Relaxed structures from a DFT study of a Si dangling bond (backed by three C) near the interface of SiO2 on the polar faces of 4H-SiC

They can include metastable forms and reference structures, such as a clean host or a free molecule. Learned potentials proposed many of the starting structures, and made any amorphous part.

A reaction's end (C91ClH8O63Si120, net moment 1 μB), relaxed in HSE06:
283
Lattice="11.0972 0 0 -0.4268 11.089 0 -0.8096 0.6209 25.9901" pbc="T T T"
C 4.063 4.636 0.517
C 3.171 7.626 0.642
C 7.968 1.05 0.746
C 4.94 1.635 0.66
C 0.972 5.302 0.736
C 6.159 6.865 0.716
C 8.277 9.033 0.718
C 10.854 0.115 0.783
C 1.89 2.383 0.774
C 10.017 3.054 0.807
C 7.035 3.892 0.793
C 9.187 6.069 0.818
C 0.185 8.292 0.819
C 5.309 9.818 0.795
C 2.322 10.563 0.774
Si 3.632 2.899 1.244
Si 2.755 5.853 1.183
Si 5.739 5.131 1.306
Si 4.879 8.087 1.344
Si 7.037 10.329 1.284
Si 1.463 0.663 1.394
Si 6.601 2.177 1.365
Si 0.61 3.581 1.399
Si 8.74 4.321 1.404
Si -0.224 6.586 1.449
Si 7.857 7.323 1.362
Si 1.898 8.82 1.355
Si 9.984 9.502 1.391
Si 4.039 11.045 1.373
Si 9.636 1.367 1.513
C 2.752 5.843 3.135
C 6.597 2.152 3.249
C 3.623 2.899 3.171
C 5.73 5.112 3.205
C 7.877 7.319 3.243
C 4.88 8.072 3.226
C 1.906 8.806 3.241
C 7.035 10.314 3.203
C 1.47 0.669 3.271
C 9.603 1.389 3.345
C 0.62 3.61 3.275
C 8.737 4.358 3.275
C -0.221 6.572 3.3
C 10 9.522 3.271
C 4.038 11.037 3.251
Si 2.342 4.125 3.828
Si 4.45 6.34 3.83
Si 6.594 8.572 3.843
Si 6.173 0.431 3.871
Si 3.186 1.179 3.862
Si 0.212 1.896 3.93
Si 8.3 2.634 3.901
Si 5.312 3.388 3.851
Si 10.446 4.845 3.901
Si 7.438 5.595 3.863
Si 1.498 7.072 3.857
Si 9.582 7.805 3.896
Si 3.608 9.307 3.869
Si 0.619 10.026 3.886
Si 8.726 10.753 3.909
C 5.314 3.38 5.749
C 2.341 4.124 5.737
C 4.456 6.34 5.733
C 6.591 8.565 5.741
C 6.171 0.419 5.763
C 3.183 1.171 5.761
C 0.2 1.897 5.801
C 8.297 2.633 5.78
C 10.441 4.85 5.778
C 7.442 5.595 5.754
C 1.492 7.073 5.751
C 9.583 7.808 5.777
C 3.608 9.303 5.76
C 0.62 10.028 5.777
C 8.723 10.758 5.787
Si 1.48 0.666 6.403
Si 9.579 1.399 6.395
Si 6.587 2.141 6.388
Si 3.612 2.891 6.383
Si 0.636 3.627 6.386
Si 8.727 4.361 6.382
Si 5.732 5.107 6.369
Si 2.763 5.844 6.379
Si -0.22 6.579 6.377
Si 7.865 7.326 6.369
Si 4.884 8.066 6.37
Si 1.908 8.798 6.386
Si 10.008 9.534 6.401
Si 7.015 10.278 6.401
Si 4.036 11.025 6.389
C 7.86 7.329 8.245
C 1.475 0.666 8.289
C 9.576 1.399 8.269
C 6.584 2.133 8.274
C 3.611 2.884 8.274
C 0.637 3.626 8.264
C 8.732 4.358 8.257
C 5.731 5.104 8.256
C 2.759 5.843 8.27
C -0.22 6.584 8.254
C 4.884 8.064 8.262
C 1.907 8.799 8.272
C 10.005 9.541 8.282
C 7.013 10.279 8.29
C 4.033 11.019 8.282
Si 9.153 6.104 8.842
Si 7.875 0.916 8.92
Si 4.879 1.65 8.93
Si 1.909 2.396 8.91
Si 10.029 3.116 8.876
Si 7.011 3.862 8.867
Si 4.027 4.606 8.906
Si 1.054 5.347 8.9
Si 6.159 6.831 8.886
Si 3.185 7.566 8.908
Si 0.196 8.312 8.889
Si 8.293 9.043 8.907
Si 5.306 9.783 8.92
Si 2.33 10.524 8.911
Si -0.67 11.27 8.912
C 7.016 3.854 10.735
C 9.149 6.11 10.697
C 7.878 0.916 10.823
C 4.873 1.645 10.846
C 1.909 2.398 10.8
C 10.044 3.107 10.751
C 4.023 4.604 10.805
C 1.053 5.346 10.798
C 6.151 6.826 10.773
C 3.185 7.569 10.813
C 0.194 8.316 10.767
C 8.287 9.036 10.803
C 5.303 9.78 10.822
C 2.325 10.526 10.799
C -0.68 11.28 10.806
Si 8.755 4.365 11.236
Si -0.255 6.584 11.342
Si 1.465 0.676 11.4
Si 6.594 2.147 11.432
Si 0.632 3.614 11.434
Si 5.751 5.088 11.369
Si 2.757 5.846 11.44
Si 7.857 7.289 11.395
Si 1.895 8.806 11.408
Si 10.004 9.544 11.395
Si 7.014 10.276 11.439
Si 9.576 1.431 11.475
Si 3.593 2.892 11.474
Si 4.892 8.055 11.459
Si 4.019 10.995 11.476
C 8.808 4.371 13.014
C 5.764 5.063 13.22
C -0.268 6.585 13.2
C 1.461 0.678 13.255
C 6.586 2.145 13.326
C 7.848 7.248 13.288
C 1.879 8.809 13.292
C 10 9.552 13.265
C 7.007 10.277 13.322
C 3.577 2.904 13.416
C 0.636 3.614 13.351
C 2.765 5.873 13.364
C 4.902 8.041 13.395
C 4.011 10.968 13.403
C 9.56 1.463 13.469
Si 10.408 4.861 13.815
Si 7.523 5.418 13.836
Si 1.4 7.099 13.828
Si 9.55 7.805 13.819
Si 3.153 1.142 13.945
Si 8.253 2.846 13.92
Si 5.324 3.383 13.911
Si 4.542 6.282 13.917
Si 0.602 10.053 13.882
Si 8.714 10.772 13.935
Si 6.156 0.421 13.964
Si 0.224 1.888 13.992
Si 2.286 4.184 14.035
Si 6.63 8.53 13.958
Si 3.557 9.203 14.04
C 7.894 4.179 15.256
H 10.284 4.887 15.288
O 9.356 7.911 15.431
O 5.409 3.524 15.546
O 4.806 6.078 15.536
O 0.656 10.253 15.517
O 6.084 0.463 15.586
O 2.965 1.037 15.576
O 6.889 8.608 15.597
O 3.361 8.884 15.649
O 8.7 10.512 15.561
O 0.453 1.694 15.653
O 2.099 4.471 15.656
Cl 0.816 7.257 15.788
Si 8.397 9.012 16.12
Si 1.544 0.564 16.215
H 7.962 4.227 16.331
Si 5.188 4.814 16.496
H 10.423 1.786 17.094
Si 2.5 5.067 17.128
Si 3.166 8.217 17.142
Si 6.256 0.777 17.151
O 7.468 1.827 17.322
O 2.809 6.642 17.314
O 3.931 4.38 17.414
O 6.27 5.22 17.623
O 8.752 8.942 17.67
O 4.916 1.45 17.777
O 4.632 8.324 17.778
O 1.269 11.471 17.808
O 10.034 1.539 17.942
O 6.187 10.467 17.895
O 2.115 9.05 18.06
O 1.541 4.544 18.32
Si 8.634 2.168 18.386
O 8.756 3.789 18.503
O 8.986 6.483 18.699
Si 5.669 9.136 18.666
Si 8.432 7.99 18.929
Si 1.529 10.292 18.921
O 6.829 8.09 19.072
Si 4.57 2.218 19.169
Si 5.884 5.028 19.227
O 3.003 2.579 19.323
O 5.5 3.482 19.457
Si 8.716 5.081 19.477
Si 1.898 3.693 19.666
H 4.837 5.942 19.671
O 0.123 10.021 19.659
O 8.196 1.474 19.78
O 4.963 9.601 20.024
O 7.233 5.245 20.097
O 2.57 10.63 20.136
O 0.532 3.006 20.198
O 9.114 8.592 20.245
O 4.981 1.179 20.325
O 9.787 4.853 20.657
Si 4.098 10.773 20.687
Si -0.961 9.697 20.81
O 2.44 4.655 20.882
Si 8.693 1.162 21.279
Si -0.508 3.6 21.3
O 9.275 10.98 21.294
O 9.552 2.459 21.747
O 1.062 6.698 21.769
O -0.213 9.023 22.08
O 7.37 0.922 22.206
Si 1.662 5.246 22.18
O 4.525 10.683 22.248
O 0.421 4.22 22.495
Si 0.207 7.638 22.77
Si 5.641 11.535 23.074
O 9.981 6.799 23.228
O 2.542 5.499 23.515
O 5.245 1.584 23.844
O 8.839 4.466 24.132
O 1.155 7.915 24.058
O 4.124 3.704 24.247
O 9.761 2.036 24.345
O 5.081 5.999 24.33
O 3.939 8.188 24.292
O 6.678 8.256 24.307
O 6.179 10.666 24.313
O 2.643 1.58 24.383
O 2.381 10.116 24.355
O 8.721 10.379 24.364
O 0.006 11.261 24.356
Si 9.597 5.882 24.494
Si 3.685 5.178 24.62
Si 4.094 2.206 24.763
Si 5.322 7.52 24.84
Si 2.444 8.564 24.784
Si 7.321 9.68 24.855
Si 1.506 11.327 24.923
Si 9.638 11.634 24.912
Si 8.802 3.127 25.074
O -0.094 5.671 25.316
O 7.452 2.149 25.362
O 8.558 6.766 25.376
H 0.998 3.012 25.67
H 6.256 4.5 25.689
H -0.646 8.867 25.715
H 4.47 10.449 25.692
